Relaxed structures: P63/mmc WS2(0001) on P-3m1 CaMg2N2(0001)

4 cells of WS2(0001) on 3 of CaMg2N2(0001), with [2-1-10] along [1-100]; the film is strained by −3.7% and −3.7% in the plane and +2.5% along its normal. The learned potential PET-MAD placed the film on the substrate, for up to three pairs of terminations. DFT then relaxed up to 6 Å on each side of the interface, with the rest of the substrate held and the rest of the film rigid, and the same atoms of each slab alone.

The interface (9 Ca, 18 Mg, 18 N, 32 S and 16 W atoms), relaxed in r2SCAN+rVV10:
93
Lattice="0 6.1023 0 -5.2847 -3.0511 0 0 0 56" pbc="T T F"
Mg -3.523 -2.032 7.401
Mg -1.761 1.019 7.401
Mg 0 4.07 7.401
N -5.284 -1.016 7.992
N -1.761 -1.016 7.992
N -3.522 2.035 7.992
Ca -5.278 -3.047 9.594
Ca -3.517 0.004 9.594
Ca -1.755 3.055 9.594
N -5.284 1.017 11.22
N -1.761 1.017 11.22
N -3.522 4.068 11.22
Mg -5.284 -1.017 11.765
Mg -1.761 -1.017 11.765
Mg -3.523 2.034 11.765
Mg -3.523 -2.034 13.454
Mg -1.762 1.017 13.454
Mg 0 4.068 13.454
N -1.762 -1.017 14.012
N -3.523 2.034 14.012
N 0 2.034 14.012
Ca -3.523 0 15.629
Ca 0 0 15.629
Ca -1.762 3.051 15.629
N -3.523 -2.034 17.245
N -1.762 1.017 17.245
N 0 4.068 17.245
Mg -1.762 -1.017 17.804
Mg -3.523 2.034 17.804
Mg 0 2.034 17.804
Mg -3.522 -2.034 19.499
Mg -5.284 1.017 19.499
Mg -1.761 1.017 19.499
N -5.284 -1.017 20.049
N -1.761 -1.016 20.049
N -3.523 2.034 20.048
Ca -5.283 -3.05 21.67
Ca -3.522 0.001 21.672
Ca -1.76 3.052 21.671
N -1.759 1.023 23.223
N -3.517 4.066 23.223
N -0.003 4.067 23.223
Mg -5.279 -1.018 23.869
Mg -1.759 -1.012 23.868
Mg -3.526 2.033 23.868
S -4.374 -1.49 26.541
S -1.721 0.016 26.54
S -4.352 1.561 26.541
S -1.721 3.081 26.532
W -3.482 0.029 28.151
W -0.847 1.552 28.153
W -3.482 3.088 28.153
W -0.835 4.601 28.153
S -4.369 -1.494 29.76
S -1.721 0.024 29.761
S -4.358 1.558 29.76
S -1.721 3.08 29.76
S -3.483 0.03 32.89
S -0.841 1.556 32.89
S -3.483 3.082 32.89
S -0.841 4.607 32.89
W -4.363 -1.496 34.492
W -1.721 0.03 34.492
W -4.363 1.555 34.492
W -1.721 3.081 34.492
S -3.482 0.03 36.095
S -0.84 1.556 36.095
S -3.482 3.082 36.095
S -0.84 4.607 36.095
S -4.364 -1.49 39.278
S -1.722 0.036 39.278
S -4.364 1.562 39.278
S -1.722 3.087 39.278
W -3.485 0.036 40.879
W -0.843 1.562 40.879
W -3.485 3.088 40.879
W -0.843 4.613 40.879
S -4.364 -1.489 42.48
S -1.722 0.036 42.48
S -4.364 1.562 42.48
S -1.722 3.087 42.48
S -3.485 0.04 45.547
S -0.843 1.565 45.547
S -3.485 3.091 45.547
S -0.843 4.617 45.547
W -4.365 -1.487 47.15
W -1.723 0.039 47.15
W -4.365 1.564 47.15
W -1.723 3.09 47.15
S -3.483 0.039 48.754
S -0.841 1.565 48.754
S -3.483 3.09 48.754
S -0.841 4.616 48.754

The strained slab of P63/mmc WS2(0001) alone (32 S and 16 W atoms), relaxed in r2SCAN+rVV10:
48
Lattice="0 6.1023 0 -5.2847 -3.0511 0 0 0 35.84" pbc="T T F"
S -4.349 -1.485 6.851
S -1.707 0.041 6.851
S -4.349 1.567 6.85
S -1.707 3.092 6.851
W -3.471 0.041 8.454
W -0.829 1.566 8.454
W -3.471 3.092 8.454
W -0.829 4.617 8.454
S -4.35 -1.485 10.057
S -1.708 0.041 10.057
S -4.351 1.566 10.057
S -1.708 3.092 10.057
S -3.47 0.049 13.126
S -0.828 1.575 13.126
S -3.47 3.1 13.126
S -0.828 4.626 13.126
W -4.35 -1.477 14.728
W -1.708 0.049 14.728
W -4.35 1.574 14.728
W -1.708 3.1 14.728
S -3.47 0.049 16.331
S -0.827 1.575 16.331
S -3.47 3.1 16.331
S -0.827 4.626 16.331
S -4.352 -1.471 19.513
S -1.71 0.055 19.513
S -4.352 1.58 19.513
S -1.71 3.106 19.513
W -3.473 0.055 21.114
W -0.83 1.581 21.114
W -3.473 3.107 21.114
W -0.83 4.632 21.114
S -4.352 -1.47 22.716
S -1.709 0.055 22.716
S -4.352 1.581 22.716
S -1.709 3.106 22.716
S -3.472 0.059 25.783
S -0.83 1.585 25.783
S -3.472 3.11 25.783
S -0.83 4.636 25.783
W -4.352 -1.468 27.386
W -1.71 0.058 27.386
W -4.352 1.583 27.386
W -1.71 3.109 27.386
S -3.47 0.058 28.99
S -0.828 1.584 28.99
S -3.47 3.109 28.99
S -0.828 4.635 28.99
